Relaxed structures from a DFT study of interstitial F in amorphous Ga-Zn oxide (Ga:Zn = 1:2)

They can include metastable forms and reference structures, such as a clean host or a free molecule. Learned potentials proposed many of the starting structures, and made any amorphous part.

A periodic cell (FGa24O84Zn48, charge -1), relaxed in r2SCAN:
157
Lattice="12.448 0 0 0 12.448 0 0 0 12.448" pbc="T T T"
Zn 5.992 10.558 0.03
O 6.447 0.008 0.103
Zn 12.32 10.497 0.086
Zn 8.891 2.708 0.202
Ga 8.316 12.237 0.206
O 11.409 12.182 0.172
Zn 6.391 4.335 0.317
Ga 11.716 4.326 0.335
O 10.783 5.905 0.288
Zn 9.349 8.999 0.294
Ga 8.976 5.764 0.389
Zn 4.798 7.332 0.508
O 10.758 2.821 0.649
O 2.685 12.33 0.627
Zn 11.878 7.411 0.727
Ga 2.488 1.669 0.771
O 2.956 7.66 0.833
Zn 12.047 1.417 0.914
O 7.057 2.639 0.985
O 5.797 9.026 1.135
Zn 5.595 1.252 1.344
O 4.06 2.434 1.295
O 6.059 6.042 1.262
O 0.634 4.7 1.44
Zn 7.216 7.687 1.523
Zn 2.165 10.827 1.786
O 8.991 12.063 1.865
O 8.78 8.581 2.083
O 0.222 10.735 2.083
O 1.184 1.893 2.187
O 8.676 5.266 2.175
Zn 10.82 11.56 2.235
O 12.285 7.818 2.528
O 3.921 11.007 2.56
Zn 2.548 7.478 2.75
Ga 5.078 9.629 2.765
Zn 7.399 2.515 2.914
Ga 1.049 3.786 2.948
Zn 6.855 5.379 2.964
O 6.408 0.828 3.129
Zn 4.239 3.194 3.131
Zn 7.688 11.806 3.241
O 9.233 2.527 3.278
O 2.754 4.405 3.302
F 1.984 9.318 3.261
O 11.466 0.631 3.362
O 4.423 7.987 3.358
Ga 12.435 9.452 3.423
Zn 9.772 4.363 3.507
O 6.544 10.339 3.567
O 6.069 3.77 3.717
O 10.628 10.069 3.685
Ga 0.753 1.008 3.79
Zn 11.913 6.446 3.84
Ga 9.29 8.66 3.786
O 11.743 4.527 3.96
Zn 3.565 12.137 4.038
O 7.084 6.88 4.175
Ga 10.051 1.316 4.31
O 3.917 1.683 4.389
O 1.568 6.808 4.379
O 1.656 12.107 4.547
O 1.054 2.636 4.643
O 10.189 7.222 4.576
Ga 5.439 7.405 4.8
Zn 5.687 0.972 4.927
Zn 2.812 5.418 4.896
O 9 12.339 4.879
O 0.326 9.42 5.31
O 8.434 9.37 5.267
O 8.604 4.414 5.36
Zn 8.502 6.355 5.411
Zn 9.924 10.713 5.439
O 4.58 5.957 5.51
Zn 6.564 10.257 5.469
Zn 12.072 3.555 5.621
Zn 6.783 3.684 5.56
O 4.753 11.747 5.602
Zn 2.723 2.416 5.728
O 10.708 2.124 5.837
Ga 1.09 7.826 5.869
O 5.48 8.75 6.004
Zn 0.899 11.193 6.09
O 6.93 1.73 6.19
Zn 10.655 7.908 6.496
O 2.836 4.261 6.574
O 12.205 6.782 6.583
Zn 8.294 0.413 6.662
Zn 9.477 3.401 6.812
Zn 3.932 9.307 6.909
Ga 3.673 12.239 7.012
Ga 4.471 5.093 7.123
O 8.836 7.24 7.1
O 2.466 7.974 7.063
O 10.299 9.775 7.114
O 7.393 11.121 7.096
O 2.526 10.757 7.174
O 2.66 1.274 7.281
O 5.815 3.917 7.256
O 11.946 12.127 7.274
Zn 8.29 9.139 7.36
O 12.405 3.13 7.476
Ga 11.415 1.485 7.73
O 9.448 1.458 7.927
Zn 5.982 2.107 7.919
Zn 1.662 3.836 8.03
O 10.086 4.701 8.038
O 5.01 0.387 8.25
Zn 11.791 5.692 8.198
Ga 11.252 10.744 8.351
Ga 6.108 11.329 8.416
O 4.936 9.959 8.472
O 4.103 6.133 8.579
Ga 9.169 6.2 8.61
Ga 2.51 7.057 8.628
O 1.215 5.757 8.951
Zn 1.817 10.274 8.988
O 0.016 9.657 9.186
Zn 3 1.144 9.283
O 10.709 7.002 9.269
O 7.91 9.04 9.332
O 7.587 5.915 9.429
Zn 8.521 1.181 9.574
O 11.76 1.462 9.644
O 6.931 2.285 9.636
O 2.141 2.922 9.629
O 10.078 11.338 9.675
O 7.202 11.948 9.789
O 2.685 8.399 9.949
O 2.218 11.909 9.894
Zn 7.219 4.161 10.099
Zn 4.648 9.075 10.107
Ga 8.451 10.57 10.114
Zn 11.626 8.252 10.317
Zn 4.633 5.889 10.445
Ga 0.538 2.55 10.459
Zn 7.31 7.513 10.496
Zn 5.917 0.952 10.796
Zn 10.859 0.29 10.885
O 4.085 1.46 10.942
Ga 1.254 5.503 10.859
O 12.369 4.25 10.994
O 5.391 7.567 11.034
Zn 3.735 3.355 11.076
O 5.481 4.288 11.057
O 2.963 5.168 11.288
O 4.516 10.595 11.3
O 9.038 1.025 11.477
O 0.65 7.174 11.49
Ga 2.944 11.493 11.493
O 8.311 4.39 11.808
Ga 2.118 8.284 11.785
O 8.253 10.469 11.961
O 1.073 1.93 12.073
O 11.161 8.988 12.108
O 1.739 10.046 12.146
O 8.285 7.38 12.202

A periodic cell (FGa24O84Zn48, charge -1), relaxed in HSE06:
157
Lattice="12.448 0 0 0 12.448 0 0 0 12.448" pbc="T T T"
Zn 5.988 10.561 0.021
O 6.449 0.009 0.092
Zn 12.319 10.489 0.102
Zn 8.894 2.71 0.189
Ga 8.311 12.232 0.198
O 11.421 12.18 0.174
Zn 6.396 4.342 0.311
Ga 11.718 4.325 0.333
O 10.781 5.896 0.298
Zn 9.34 8.997 0.289
Ga 8.978 5.763 0.398
Zn 4.808 7.342 0.503
O 10.762 2.822 0.636
O 2.678 12.319 0.621
Zn 11.873 7.404 0.729
Ga 2.488 1.654 0.778
O 2.961 7.645 0.826
Zn 12.054 1.422 0.899
O 7.058 2.643 0.979
O 5.798 9.037 1.142
Zn 5.605 1.254 1.34
O 4.053 2.416 1.303
O 6.063 6.046 1.265
O 0.63 4.685 1.442
Zn 7.214 7.695 1.514
Zn 2.166 10.822 1.79
O 8.987 12.048 1.849
O 8.784 8.571 2.083
O 0.221 10.731 2.091
O 1.179 1.883 2.185
O 8.674 5.266 2.178
Zn 10.82 11.568 2.241
O 12.272 7.815 2.533
O 3.917 11.004 2.573
Zn 2.567 7.476 2.751
Ga 5.082 9.637 2.77
Zn 7.398 2.521 2.904
Ga 1.048 3.779 2.946
Zn 6.853 5.384 2.967
O 6.411 0.835 3.128
Zn 4.234 3.186 3.132
F 1.982 9.305 3.248
Zn 7.688 11.816 3.233
O 9.231 2.525 3.281
O 2.747 4.397 3.307
O 11.46 0.627 3.378
O 4.432 7.994 3.359
Ga 12.43 9.445 3.42
Zn 9.768 4.358 3.514
O 6.541 10.351 3.569
O 6.07 3.77 3.715
O 10.627 10.061 3.682
Ga 0.746 1.005 3.783
Ga 9.301 8.653 3.777
Zn 11.92 6.443 3.851
O 11.747 4.524 3.959
Zn 3.563 12.134 4.053
O 7.067 6.867 4.195
Ga 10.046 1.32 4.313
O 3.919 1.684 4.397
O 1.571 6.814 4.388
O 1.653 12.119 4.548
O 1.055 2.626 4.631
O 10.186 7.218 4.571
Ga 5.428 7.401 4.804
Zn 5.687 0.972 4.926
Zn 2.799 5.409 4.899
O 9.001 12.343 4.879
O 0.336 9.427 5.299
O 8.442 9.353 5.259
O 8.602 4.419 5.371
Zn 8.497 6.362 5.418
Zn 9.909 10.708 5.425
O 4.558 5.966 5.515
Zn 6.576 10.234 5.467
Zn 12.073 3.525 5.611
Zn 6.783 3.687 5.559
O 4.75 11.755 5.611
Zn 2.717 2.405 5.731
O 10.692 2.125 5.837
Ga 1.096 7.839 5.868
O 5.47 8.748 5.997
Zn 0.908 11.2 6.088
O 6.929 1.734 6.19
Zn 10.647 7.918 6.476
O 2.827 4.255 6.576
O 12.207 6.809 6.582
Zn 8.295 0.421 6.658
Zn 9.489 3.412 6.817
Zn 3.933 9.309 6.918
Ga 3.683 12.243 7.024
Ga 4.457 5.09 7.116
O 8.846 7.242 7.105
O 2.455 7.989 7.075
O 10.299 9.787 7.106
O 7.401 11.118 7.09
O 5.797 3.919 7.245
O 2.53 10.769 7.179
O 2.677 1.274 7.292
O 11.95 12.13 7.285
Zn 8.304 9.14 7.37
O 12.407 3.103 7.468
Ga 11.416 1.48 7.745
O 9.458 1.451 7.933
Zn 5.987 2.114 7.916
Zn 1.649 3.829 8.031
O 10.103 4.714 8.037
O 5.023 0.383 8.249
Zn 11.792 5.734 8.201
Ga 11.244 10.749 8.347
Ga 6.117 11.328 8.402
O 4.95 9.96 8.47
O 4.091 6.131 8.567
Ga 9.181 6.203 8.61
Ga 2.507 7.057 8.627
O 1.214 5.762 8.95
Zn 1.801 10.29 8.981
O 0.006 9.667 9.184
Zn 2.99 1.144 9.298
O 10.704 7.012 9.284
O 7.916 9.046 9.336
O 7.604 5.915 9.425
Zn 8.52 1.183 9.575
O 6.94 2.291 9.628
O 2.131 2.924 9.632
O 11.764 1.463 9.657
O 10.078 11.333 9.675
O 7.206 11.947 9.776
O 2.221 11.904 9.907
O 2.686 8.384 9.955
Zn 7.221 4.168 10.106
Zn 4.638 9.075 10.102
Ga 8.45 10.577 10.111
Zn 11.631 8.261 10.325
Zn 4.631 5.896 10.43
Ga 0.537 2.552 10.468
Zn 7.316 7.509 10.493
Zn 5.917 0.959 10.78
Zn 10.858 0.282 10.889
O 4.093 1.477 10.934
Ga 1.253 5.505 10.854
O 12.378 4.251 11.001
O 5.396 7.569 11.027
Zn 3.737 3.368 11.064
O 5.483 4.301 11.053
O 2.961 5.179 11.271
O 4.504 10.58 11.306
O 9.039 1.017 11.478
O 0.653 7.17 11.493
Ga 2.933 11.468 11.499
O 8.313 4.396 11.813
Ga 2.121 8.272 11.786
O 8.25 10.47 11.952
O 1.088 1.938 12.075
O 11.159 8.984 12.119
O 8.286 7.372 12.205
O 1.737 10.029 12.15
